Relaxed crystal structures

BaZnBr4 (I41/a), relaxed in r2SCAN+rVV10:
{"group": "I4_1/a", "origin": 2, "cell": {"a": 6.99, "c": 15.767}, "sites": [["Ba", "4a", 0, 0.25, 0.125], ["Zn", "4b", 0, 0.25, 0.625], ["Br", "16f", 0.1502, 0.0004, 0.2929]]}

LuTaO4 (C2/c), relaxed in r2SCAN+rVV10:
{"group": "I2/a", "cell": {"a": 5.223, "b": 10.778, "c": 5.014, "beta": 95.28}, "sites": [["Lu", "4e", 0.25, 0.1187, 0], ["Ta", "4e", 0.25, 0.6464, 0], ["O", "8f", 0.0039, 0.7188, 0.2221], ["O", "8f", 0.912, 0.4622, 0.2502]]}

LuSbO4 (I41/a), relaxed in r2SCAN+rVV10:
{"group": "I4_1/a", "origin": 2, "cell": {"a": 5.134, "c": 10.891}, "sites": [["Lu", "4a", 0, 0.25, 0.125], ["Sb", "4b", 0, 0.25, 0.625], ["O", "16f", 0.1869, 0.0057, 0.2849]]}

TaBO4 (I41/a), relaxed in r2SCAN+rVV10:
{"group": "I4_1/a", "origin": 2, "cell": {"a": 4.386, "c": 10.082}, "sites": [["Ta", "4a", 0, 0.25, 0.125], ["B", "4b", 0, 0.25, 0.625], ["O", "16f", 0.1534, 0.0042, 0.302]]}

LuNbO4 (I41/a), relaxed in r2SCAN+rVV10:
{"group": "I4_1/a", "origin": 2, "cell": {"a": 5.119, "c": 10.757}, "sites": [["Lu", "4a", 0, 0.25, 0.125], ["Nb", "4b", 0, 0.25, 0.625], ["O", "16f", 0.1846, 0.0018, 0.2837]]}
